Relaxed structures from a DFT study of these cases:
- Al on Ga's site with added F near the interface of amorphous Al2O3 on amorphous InGaZnO4
- Al on Ga's site near the interface of amorphous Al2O3 on amorphous InGaZnO4

They can include metastable forms and reference structures, such as a clean host or a free molecule. Learned potentials proposed many of the starting structures, and made any amorphous part.

A periodic cell (Al53FGa19In20O158Zn20, charge -1), relaxed in r2SCAN:
271
Lattice="11 0 0 0 11 0 0 0 25.6374" pbc="T T T"
O 7.557 9.451 0.163
O 0.3 9.876 0.16
Ga 8.319 3.749 0.264
In 2.558 3.852 0.539
Zn 6.996 0.259 0.638
O 5.708 7.11 0.633
Zn 3.603 0.503 0.726
In 9.416 9.046 0.946
O 8.975 5.331 1.014
Ga 5.652 5.232 1.124
In 3.568 7.46 1.057
O 1.382 7.697 1.109
O 5.813 3.211 1.162
In 10.988 6.075 1.211
O 3.8 5.342 1.29
O 9.089 2.64 1.528
O 3.322 9.769 1.611
O 0.415 0.88 1.702
Zn 10.986 2.801 1.68
O 3.143 2.128 1.755
Zn 1.438 9.634 1.808
O 0.977 4.357 2.16
O 5.792 0.27 2.253
O 8.791 10.571 2.296
O 9.589 7.523 2.453
Ga 5.696 2.101 2.565
O 6.345 5.488 2.91
Zn 8.393 5.784 2.869
Ga 10.348 0.218 3.05
O 4.306 7.582 3.049
Zn 8.806 2.879 3.433
O 0.397 9.671 3.477
In 4.13 9.739 3.542
Ga 2.833 1.987 3.571
O 0.984 6.578 3.552
O 7.129 2.011 3.745
Ga 10.714 7.879 3.855
In 7.294 10.812 3.871
O 4.6 2.67 3.968
Ga 1.238 4.713 4.019
O 9.338 4.583 4.071
Zn 2.833 6.936 4.128
Zn 4.962 4.671 4.204
O 9.986 1.463 4.303
O 1.438 2.842 4.334
In 6.087 7.269 4.281
O 3.006 0.335 4.358
O 5.967 9.337 4.384
O 3.119 5.088 4.713
O 8.004 6.867 5.001
O 2.903 8.632 5.018
O 8.721 9.998 5.239
Zn 1.261 9.671 5.317
Ga 5.783 2.39 5.544
O 6.3 4.167 5.603
O 10.807 8.195 5.659
O 0.65 4.936 5.814
Zn 0.233 2.896 5.923
O 6.824 0.912 5.952
In 8.513 4.896 5.956
In 9.049 0.862 6.104
O 5.134 6.75 6.096
Zn 3.259 0.564 6.362
In 8.765 8.267 6.479
O 4.246 2.193 6.639
O 9.368 2.901 6.632
In 2.584 4.675 6.846
Zn 0.377 6.651 6.767
In 3.82 8.182 6.848
F 10.892 0.411 7.01
O 1.949 10.244 6.971
O 4.572 10.243 7.159
O 1.534 2.896 7.395
Zn 5.812 5.38 7.359
O 9.538 6.416 7.364
O 2.19 6.781 7.501
In 6.524 10.819 7.722
O 7.575 4.59 7.868
O 7.319 8.854 7.851
O 8.499 0.569 8.155
O 4.199 4.451 8.159
Al 0.784 10.397 8.303
Ga 4.392 2.554 8.527
In 8.124 2.669 8.5
O 6.156 1.902 8.659
O 10.359 9.282 8.687
O 4.237 8.31 8.937
Zn 8.783 5.588 9.009
Ga 3.964 10.197 8.984
In 0.522 2.827 9.166
O 3.507 1.021 9.292
O 6.001 6.162 9.279
Zn 2.273 7.583 9.4
O 2.041 9.647 9.422
O 0.348 0.749 9.547
O 9.625 3.675 9.615
In 6.356 8.171 9.578
O 5.798 10.323 9.794
In 9.423 10.96 9.963
O 1.913 3.96 10.109
Ga 10.128 8.02 10.07
Ga 4.699 5.227 10.153
O 8.482 7.093 10.215
O 0.56 6.929 10.313
O 4.647 3.366 10.434
Zn 6.129 1.247 10.529
O 8.122 1.474 10.629
Zn 2.235 0.034 10.74
O 3.269 6.425 10.702
Ga 3.047 3.046 11.317
O 9.808 9.411 11.322
In 1.325 5.406 11.591
O 2.178 1.539 11.824
In 9.178 2.845 11.751
Zn 7.584 6.287 11.88
O 3.274 9.675 11.891
O 5.512 5.876 11.969
Ga 4.315 7.369 11.953
O 5.82 8.503 11.999
O 10.983 3.72 12.136
O 5.29 1.233 12.249
O 8.171 4.555 12.408
Zn 5.028 10.342 12.405
O 2.897 4.305 12.628
O 10.164 1.15 12.824
Ga 9.8 8.926 13.087
Ga 0.967 1.339 13.158
O 8.293 7.755 13.187
Zn 4.479 4.893 13.417
O 0.569 8.293 13.432
Ga 2.295 9.168 13.364
O 3.314 7.452 13.459
O 0.611 5.629 13.632
Ga 5.997 2.03 13.703
O 7.848 2.213 13.808
Ga 6.69 8.439 13.761
Al 0.017 4.024 13.882
O 5.936 3.831 14.045
O 1.49 10.794 13.994
Al 7.793 4.098 14.072
O 6.293 10.205 14.078
O 1.028 2.683 14.374
Al 0.668 6.993 14.649
O 9.496 9.918 14.585
In 9.329 1.039 14.811
O 9.507 3.917 14.839
O 7.48 5.608 15.048
O 3.114 9.253 15.132
O 5.753 7.637 15.233
O 4.17 5.723 15.325
Al 3.688 7.535 15.309
O 5.359 1.458 15.39
O 10.23 7.236 15.616
O 2.018 6.779 15.71
Al 1.954 10.455 15.713
Al 6.215 10.932 15.683
O 3.102 3.421 15.867
Al 5.854 5.709 15.854
Al 1.418 2.561 16.129
Al 2.523 5.077 16.107
Al 8.67 6.488 16.063
Al 9.843 8.976 16.054
O 7.86 0.279 16.244
O 2.26 1.032 16.327
O 10.547 1.891 16.413
Al 4.622 2.762 16.428
O 0.727 4.291 16.41
O 8.213 8.242 16.376
O 0.461 9.68 16.41
Al 9.865 3.589 16.671
O 5.762 4.112 16.791
O 5.547 9.766 16.808
Al 6.535 8.234 16.946
O 8.086 2.788 17.207
O 8.928 5.136 17.203
O 3.984 7.688 17.291
O 6.655 6.411 17.38
Al 7.303 4.292 17.632
O 2.728 10.174 17.695
Al 7.927 1.145 17.786
O 4.314 1.929 17.939
O 2.623 5.247 17.876
Al 4.201 9.332 17.852
O 1.545 2.554 18.123
Al 0.982 9.585 18.123
Al 2.645 1.062 18.171
Al 2.777 6.904 18.353
O 10.287 3.483 18.522
Al 1.144 4.343 18.48
O 1.393 7.946 18.565
O 10.2 9.087 18.602
O 6.508 0.533 18.651
Al 10.906 1.803 18.74
O 6.774 8.511 18.724
O 9.347 0.812 18.775
O 0.103 5.755 18.831
O 0.875 0.203 18.875
Al 9.469 5.032 19.222
Al 7.215 6.787 19.152
O 7.478 4.722 19.334
Al 10.701 7.425 19.277
O 8.947 6.821 19.358
Al 5.134 1.503 19.48
O 4.569 9.345 19.631
Al 9.494 10.301 19.684
Al 6.4 9.969 19.802
O 3.356 0.875 19.898
O 3.481 6.765 19.964
O 1.848 4.278 20.294
O 5.961 6.38 20.346
O 6.004 2.79 20.448
O 0.445 1.899 20.516
O 8.005 10.184 20.531
Al 0.987 0.184 20.765
Al 6.16 4.609 20.781
Al 4.867 7.759 20.755
O 2.075 9.741 20.84
O 5.582 0.342 20.881
O 9.806 4.676 20.939
Al 2.955 5.463 21.026
O 0.134 7.441 20.995
Al 3.767 10.453 20.96
O 10.453 10.361 21.117
Al 1.328 3.036 21.449
O 6.223 8.767 21.459
O 4.375 4.551 21.605
Al 6.601 1.648 21.825
Al 0.093 5.754 21.817
Al 1.684 8.153 21.766
O 3.637 8.269 22.006
O 8.272 2.32 22.235
O 1.867 6.277 22.157
Al 7.603 9.606 22.152
O 7.199 4.839 22.286
Al 8.884 4.187 22.38
O 2.703 2.442 22.47
O 1.035 0.415 22.579
O 0.5 3.998 22.645
O 3.885 10.927 22.76
Al 4.138 3.369 22.912
Al 10.625 10.207 22.899
O 6.982 0.082 23.015
O 9.068 9.049 22.999
O 5.617 2.416 23.112
O 9.785 5.912 23.062
Al 2.501 0.858 23.328
O 0.779 8.811 23.257
O 5.028 6.403 23.554
Al 4.147 7.87 23.625
Al 6.577 5.719 23.706
Al 9.276 7.421 23.75
Al 5.352 10.791 23.757
Al 8.723 1.711 23.856
O 10.004 0.513 24.179
O 9.347 3.517 24.169
O 7.577 7.127 24.178
Al 0.132 3.918 24.336
O 5.349 9.082 24.251
O 4.034 3.437 24.682
O 2.833 7.997 24.751
O 2.203 0.538 24.994
Al 5.717 2.641 25.005
Al 1.049 8.334 24.991
O 7.505 1.939 25.145
O 6.686 4.551 25.07
O 5.201 0.803 25.21
O 1.007 5.133 25.226
O 10.28 7.615 25.195
Al 6.55 8.172 25.195
O 0.622 2.55 25.336
Al 0.475 0.715 25.484

A periodic cell (Al53FGa19In20O158Zn20, net moment 1 μB), relaxed in r2SCAN:
271
Lattice="11 0 0 0 11 0 0 0 25.6374" pbc="T T T"
Ga 8.288 3.708 0.059
O 7.556 9.423 0.148
O 0.3 9.846 0.141
In 2.579 3.863 0.531
O 5.732 7.098 0.64
Zn 6.891 0.154 0.697
Zn 3.571 0.509 0.736
In 9.418 9.03 0.931
Ga 5.651 5.224 1.138
O 9 5.191 1.09
In 3.595 7.477 1.052
O 1.406 7.685 1.101
O 5.765 3.199 1.156
O 3.803 5.354 1.284
In 0.053 6.059 1.258
O 9.171 2.974 1.539
O 3.31 9.768 1.612
O 0.293 0.855 1.653
Zn 0.109 2.762 1.665
O 3.073 2.129 1.763
Zn 1.431 9.613 1.793
O 1.006 4.345 2.186
O 5.707 0.253 2.288
O 8.756 10.544 2.281
O 9.593 7.471 2.428
Ga 5.737 2.099 2.575
O 6.351 5.477 2.916
Zn 8.373 5.814 2.963
O 4.315 7.591 3.047
Ga 10.313 0.171 3.06
Zn 8.872 2.906 3.498
O 0.986 6.564 3.534
O 0.379 9.643 3.455
In 4.124 9.754 3.546
O 7.256 1.946 3.584
Ga 2.85 1.994 3.596
Ga 10.706 7.851 3.85
In 7.278 10.807 3.888
O 4.641 2.648 3.982
Ga 1.261 4.705 4.048
O 9.37 4.611 4.106
Zn 2.842 6.932 4.123
Zn 4.973 4.669 4.22
O 10.013 1.456 4.287
In 6.068 7.28 4.299
O 2.99 0.336 4.369
O 1.453 2.839 4.37
O 5.952 9.343 4.415
O 3.131 5.088 4.717
O 8.005 6.872 4.972
O 2.895 8.628 5.009
O 8.728 10.016 5.237
Zn 1.248 9.652 5.312
Ga 5.702 2.409 5.641
O 6.306 4.149 5.605
O 10.796 8.184 5.646
O 0.666 4.95 5.832
O 6.798 0.948 5.899
Zn 0.252 2.91 5.974
In 8.52 4.903 5.988
In 9.053 0.882 6.097
O 5.126 6.75 6.106
Zn 3.216 0.56 6.378
In 8.765 8.278 6.482
O 9.365 2.913 6.62
O 4.166 2.211 6.67
Zn 0.374 6.66 6.79
In 2.584 4.691 6.881
In 3.808 8.194 6.853
F 10.897 0.441 7.008
O 1.925 10.222 6.969
O 4.555 10.262 7.152
O 1.525 2.922 7.447
Zn 5.813 5.407 7.39
O 9.527 6.423 7.362
O 2.186 6.797 7.509
In 6.514 10.828 7.691
O 7.296 8.857 7.818
O 7.57 4.599 7.879
O 8.482 0.576 8.134
O 4.207 4.464 8.17
Al 0.772 10.407 8.31
In 8.116 2.675 8.512
O 6.138 1.913 8.626
Ga 4.369 2.571 8.565
O 10.344 9.291 8.68
O 4.239 8.324 8.935
Zn 8.787 5.591 9.028
Ga 3.97 10.206 8.99
In 0.521 2.84 9.226
O 3.509 1.023 9.312
O 6.001 6.178 9.291
Zn 2.273 7.601 9.412
O 2.036 9.661 9.425
O 0.328 0.757 9.55
O 9.615 3.695 9.616
In 6.366 8.187 9.579
O 5.814 10.335 9.77
In 9.407 10.967 9.958
O 1.93 3.98 10.124
Ga 10.127 8.034 10.077
Ga 4.708 5.245 10.183
O 8.477 7.114 10.209
O 0.555 6.938 10.31
O 4.649 3.376 10.445
Zn 6.119 1.246 10.513
O 8.112 1.496 10.604
O 3.269 6.443 10.709
Zn 2.244 0.033 10.754
Ga 3.052 3.059 11.341
O 9.805 9.426 11.323
In 1.332 5.425 11.6
O 2.163 1.552 11.814
In 9.161 2.848 11.764
Zn 7.588 6.304 11.885
O 3.286 9.67 11.89
O 5.51 5.893 11.973
Ga 4.316 7.396 11.954
O 5.831 8.518 11.994
O 10.978 3.723 12.125
O 5.288 1.241 12.239
O 8.17 4.571 12.409
Zn 5.031 10.352 12.425
O 2.899 4.32 12.644
O 10.153 1.152 12.818
Ga 9.803 8.939 13.091
Ga 0.955 1.345 13.151
O 8.299 7.764 13.188
Zn 4.481 4.916 13.428
O 0.571 8.296 13.427
Ga 2.296 9.168 13.361
O 3.317 7.457 13.461
O 0.605 5.634 13.632
Ga 5.996 2.043 13.692
O 7.849 2.224 13.794
Ga 6.697 8.447 13.763
Al 0.01 4.029 13.872
O 5.936 3.841 14.044
O 1.491 10.8 13.977
Al 7.791 4.112 14.073
O 6.294 10.212 14.077
O 1.02 2.687 14.369
Al 0.669 6.998 14.65
O 9.5 9.925 14.594
In 9.325 1.044 14.811
O 9.506 3.923 14.839
O 7.481 5.618 15.052
O 3.118 9.264 15.129
O 5.756 7.649 15.235
O 4.174 5.734 15.33
Al 3.691 7.546 15.31
O 5.359 1.468 15.379
O 10.236 7.242 15.621
O 2.021 6.786 15.71
Al 1.952 10.465 15.695
Al 6.211 10.942 15.678
O 3.101 3.427 15.86
Al 5.856 5.724 15.86
Al 1.418 2.565 16.123
Al 2.528 5.083 16.105
Al 8.677 6.495 16.062
Al 9.849 8.982 16.065
O 7.854 0.289 16.244
O 2.259 1.035 16.321
O 10.546 1.893 16.412
Al 4.625 2.773 16.416
O 0.73 4.292 16.419
O 8.217 8.248 16.38
O 0.472 9.686 16.403
Al 9.866 3.593 16.671
O 5.762 4.123 16.791
O 5.554 9.78 16.814
Al 6.54 8.246 16.948
O 8.084 2.794 17.212
O 8.929 5.142 17.206
O 3.992 7.7 17.294
O 6.654 6.424 17.387
Al 7.304 4.3 17.629
O 2.736 10.184 17.706
Al 7.929 1.151 17.784
O 4.315 1.931 17.923
O 2.632 5.25 17.874
Al 4.208 9.343 17.854
O 1.549 2.548 18.126
Al 0.994 9.587 18.113
Al 2.651 1.063 18.161
Al 2.786 6.908 18.348
O 10.289 3.48 18.52
Al 1.15 4.342 18.467
O 1.402 7.949 18.56
O 10.201 9.081 18.575
O 6.511 0.541 18.665
Al 10.908 1.802 18.737
O 6.784 8.524 18.731
O 9.346 0.81 18.774
O 0.11 5.749 18.833
O 0.873 0.198 18.882
Al 7.229 6.799 19.147
Al 9.476 5.027 19.225
O 7.474 4.734 19.333
Al 10.711 7.422 19.263
O 8.957 6.82 19.365
Al 5.126 1.505 19.461
O 4.587 9.365 19.642
Al 9.503 10.291 19.666
Al 6.414 9.986 19.803
O 3.389 0.867 19.893
O 3.497 6.77 19.96
O 1.861 4.276 20.287
O 5.973 2.828 20.41
O 5.981 6.408 20.359
O 0.446 1.892 20.523
O 8.02 10.174 20.532
Al 0.975 0.179 20.768
Al 6.164 4.639 20.761
Al 4.875 7.774 20.75
O 2.074 9.745 20.844
O 5.629 0.371 20.918
O 9.811 4.642 20.939
Al 2.964 5.464 21.017
O 0.153 7.437 20.976
Al 3.76 10.443 20.965
O 10.453 10.338 21.108
Al 1.332 3.038 21.439
O 6.217 8.795 21.49
O 4.384 4.558 21.617
Al 6.574 1.732 21.748
Al 0.107 5.746 21.799
Al 1.69 8.139 21.75
O 3.643 8.284 21.997
Al 7.635 9.579 22.142
O 8.242 2.281 22.23
O 1.884 6.279 22.15
O 7.201 4.812 22.273
Al 8.89 4.144 22.379
O 2.705 2.416 22.453
O 1.025 0.386 22.594
O 0.532 4.006 22.644
O 3.897 10.925 22.763
Al 4.132 3.351 22.896
Al 10.634 10.159 22.883
O 9.813 5.932 23.026
O 9.08 9.011 22.989
O 7.105 0.08 23.109
O 5.61 2.377 23.111
Al 2.496 0.844 23.327
O 0.78 8.771 23.254
O 5.051 6.431 23.559
Al 4.153 7.888 23.612
Al 6.582 5.708 23.677
Al 9.299 7.399 23.746
Al 5.374 10.8 23.743
Al 8.476 1.352 23.753
O 9.944 0.423 24.15
O 9.336 3.612 24.13
O 7.604 7.085 24.192
O 5.369 9.091 24.241
Al 0.115 3.905 24.321
O 4.025 3.416 24.667
O 2.85 8.001 24.749
O 2.187 0.532 24.995
Al 5.685 2.62 25.016
O 6.662 4.538 25.049
Al 1.06 8.305 24.984
O 5.205 0.784 25.218
O 7.519 1.921 25.173
O 10.278 7.566 25.219
Al 6.553 8.141 25.169
O 0.566 2.513 25.303
O 1.004 5.095 25.25
Al 0.432 0.686 25.433

A periodic cell (Al53FGa19In20O158Zn20, charge -1), relaxed in HSE06:
271
Lattice="11 0 0 0 11 0 0 0 25.6374" pbc="T T T"
O 0.282 9.868 0.143
O 7.559 9.437 0.155
Ga 8.322 3.754 0.256
In 2.565 3.858 0.531
Zn 6.971 0.243 0.599
O 5.696 7.121 0.612
Zn 3.595 0.512 0.712
In 9.411 9.028 0.932
O 8.987 5.325 1.013
In 3.563 7.464 1.037
Ga 5.645 5.241 1.107
O 1.379 7.69 1.085
O 5.807 3.21 1.155
In 10.99 6.065 1.184
O 3.797 5.353 1.256
O 9.088 2.651 1.521
Zn 10.992 2.792 1.65
O 3.319 9.777 1.607
O 0.405 0.866 1.683
O 3.121 2.137 1.742
Zn 1.435 9.64 1.778
O 0.972 4.359 2.148
O 5.812 0.279 2.227
O 8.811 10.53 2.303
O 9.616 7.516 2.432
Ga 5.722 2.096 2.555
O 6.327 5.5 2.892
Zn 8.394 5.781 2.867
Ga 10.358 0.2 3.041
O 4.291 7.586 3.027
Zn 8.815 2.849 3.431
O 1.01 6.574 3.539
O 0.422 9.667 3.47
In 4.119 9.73 3.528
Ga 2.848 1.985 3.56
O 7.134 1.981 3.746
Ga 10.751 7.878 3.817
In 7.305 10.799 3.845
O 4.616 2.657 3.952
Ga 1.27 4.708 4
O 9.297 4.564 4.077
Zn 2.846 6.931 4.128
Zn 4.971 4.651 4.198
O 3.038 0.337 4.341
O 9.99 1.434 4.299
O 1.454 2.841 4.32
In 6.066 7.272 4.255
O 5.968 9.333 4.319
O 3.13 5.083 4.712
O 7.972 6.852 4.962
O 2.914 8.63 5.021
O 8.699 9.997 5.236
Zn 1.253 9.636 5.345
Ga 5.79 2.371 5.54
O 6.301 4.146 5.593
O 10.789 8.184 5.624
O 0.664 4.939 5.784
Zn 0.23 2.915 5.909
In 8.48 4.878 5.941
O 6.843 0.912 5.962
In 9.054 0.848 6.103
O 5.141 6.753 6.078
Zn 3.292 0.532 6.339
In 8.733 8.239 6.411
O 4.28 2.152 6.648
O 9.361 2.885 6.62
Zn 0.36 6.642 6.735
In 2.573 4.684 6.844
In 3.823 8.163 6.839
F 10.889 0.366 7.007
O 1.962 10.243 6.98
O 4.599 10.217 7.144
O 9.513 6.408 7.315
O 1.51 2.931 7.396
Zn 5.792 5.357 7.352
O 2.176 6.779 7.49
In 6.543 10.81 7.711
O 7.338 8.845 7.816
O 7.572 4.578 7.853
O 4.191 4.428 8.119
O 8.506 0.569 8.159
Al 0.813 10.402 8.323
Ga 4.419 2.549 8.53
In 8.133 2.663 8.487
O 6.18 1.901 8.692
O 10.398 9.293 8.74
O 4.242 8.298 8.905
Zn 8.776 5.597 8.978
Ga 3.976 10.187 8.956
In 0.512 2.835 9.159
O 3.547 1.009 9.297
O 6.001 6.155 9.282
Zn 2.28 7.579 9.402
O 2.081 9.661 9.431
O 0.364 0.766 9.537
In 6.352 8.158 9.514
O 9.618 3.655 9.607
O 5.824 10.283 9.756
In 9.457 10.957 9.951
O 1.869 3.976 10.122
Ga 10.137 8.03 10.107
Ga 4.721 5.246 10.207
O 8.501 7.085 10.213
O 0.57 6.943 10.346
O 4.613 3.393 10.424
Zn 6.184 1.18 10.537
O 8.17 1.444 10.653
O 3.291 6.449 10.715
Zn 2.293 0.053 10.755
Ga 3.02 3.076 11.307
O 9.795 9.419 11.346
In 1.307 5.414 11.607
O 2.173 1.564 11.835
In 9.181 2.841 11.768
Zn 7.612 6.29 11.895
O 3.263 9.702 11.938
O 5.516 5.881 11.983
Ga 4.321 7.373 11.985
O 5.804 8.511 12.047
O 10.962 3.745 12.154
O 5.342 1.219 12.257
O 8.165 4.542 12.422
Zn 5.013 10.345 12.478
O 2.895 4.337 12.613
O 10.179 1.185 12.876
Ga 9.792 8.933 13.109
Ga 0.984 1.356 13.189
O 8.287 7.765 13.203
Zn 4.475 4.886 13.434
Ga 2.284 9.173 13.394
O 3.311 7.464 13.481
O 0.56 8.303 13.462
O 0.603 5.64 13.644
Ga 6.011 2.027 13.72
O 7.855 2.219 13.841
Ga 6.684 8.443 13.783
Al 0.01 4.035 13.896
O 1.493 10.807 14.021
O 5.936 3.827 14.055
Al 7.794 4.097 14.089
O 6.293 10.204 14.119
O 1.043 2.712 14.39
O 9.491 9.925 14.606
Al 0.662 6.995 14.668
In 9.329 1.043 14.832
O 9.508 3.935 14.859
O 7.477 5.605 15.066
O 3.1 9.251 15.156
O 4.168 5.725 15.338
Al 3.678 7.534 15.326
O 5.754 7.634 15.254
O 5.36 1.462 15.404
O 10.221 7.238 15.629
O 2.013 6.773 15.724
Al 1.948 10.459 15.738
Al 6.217 10.94 15.714
O 3.104 3.425 15.888
Al 5.851 5.711 15.867
Al 1.414 2.571 16.146
Al 2.523 5.078 16.127
Al 8.661 6.491 16.081
Al 9.84 8.975 16.064
O 7.86 0.295 16.262
O 2.252 1.039 16.343
O 10.543 1.902 16.414
Al 4.623 2.765 16.443
O 0.73 4.297 16.434
O 8.21 8.244 16.394
O 0.454 9.68 16.426
Al 9.864 3.595 16.684
O 5.761 4.115 16.802
O 5.546 9.766 16.825
Al 6.529 8.23 16.957
O 8.088 2.801 17.226
O 8.929 5.142 17.219
O 3.977 7.69 17.3
O 6.661 6.406 17.389
Al 7.303 4.305 17.639
O 2.721 10.178 17.7
Al 7.928 1.159 17.801
O 4.311 1.929 17.949
O 2.619 5.252 17.892
Al 4.193 9.333 17.855
O 1.542 2.556 18.134
Al 0.977 9.586 18.136
Al 2.641 1.067 18.18
Al 2.77 6.909 18.361
O 10.29 3.489 18.531
Al 1.136 4.348 18.482
O 1.389 7.949 18.577
O 10.2 9.088 18.613
O 6.509 0.541 18.657
Al 10.908 1.81 18.749
O 6.757 8.5 18.734
O 9.35 0.821 18.779
O 0.1 5.76 18.842
O 0.871 0.205 18.883
Al 9.467 5.039 19.224
Al 7.213 6.782 19.162
O 7.47 4.731 19.342
Al 10.696 7.428 19.285
O 8.943 6.823 19.361
Al 5.132 1.5 19.485
O 4.562 9.351 19.631
Al 9.497 10.309 19.684
Al 6.394 9.969 19.804
O 3.356 0.872 19.899
O 3.485 6.767 19.966
O 1.847 4.283 20.298
O 5.96 6.381 20.359
O 0.449 1.901 20.52
O 5.996 2.794 20.451
O 8.004 10.182 20.519
Al 0.981 0.186 20.768
Al 6.155 4.612 20.788
Al 4.868 7.764 20.751
O 2.066 9.742 20.839
O 5.583 0.347 20.883
O 9.8 4.678 20.939
Al 2.953 5.468 21.026
O 0.127 7.442 20.999
Al 3.758 10.448 20.956
O 10.445 10.37 21.118
Al 1.328 3.042 21.447
O 6.219 8.781 21.45
O 4.368 4.552 21.612
Al 6.6 1.657 21.821
Al 0.09 5.753 21.809
Al 1.677 8.154 21.761
O 3.634 8.278 21.997
O 1.863 6.283 22.149
Al 7.602 9.615 22.141
O 8.266 2.329 22.231
O 7.193 4.839 22.292
Al 8.881 4.197 22.38
O 2.695 2.443 22.473
O 1.028 0.413 22.578
O 0.496 4.002 22.637
O 3.877 10.932 22.748
Al 4.135 3.362 22.909
Al 10.619 10.207 22.895
O 6.986 0.09 23.005
O 9.061 9.05 22.987
O 5.61 2.41 23.109
O 9.78 5.912 23.052
O 0.772 8.811 23.249
Al 2.492 0.856 23.321
O 5.035 6.427 23.547
Al 4.147 7.887 23.614
Al 6.573 5.725 23.706
Al 9.275 7.423 23.734
Al 5.35 10.806 23.73
Al 8.715 1.717 23.846
O 9.992 0.513 24.164
O 9.344 3.519 24.162
O 7.578 7.129 24.166
O 5.352 9.098 24.233
Al 0.131 3.905 24.324
O 4.034 3.437 24.675
O 2.834 8.008 24.741
O 2.192 0.53 24.982
Al 5.715 2.641 25
Al 1.043 8.335 24.978
O 7.501 1.946 25.133
O 6.684 4.564 25.076
O 5.195 0.804 25.19
O 1.009 5.106 25.221
O 10.278 7.612 25.178
Al 6.543 8.174 25.172
O 0.609 2.535 25.317
Al 0.464 0.707 25.465
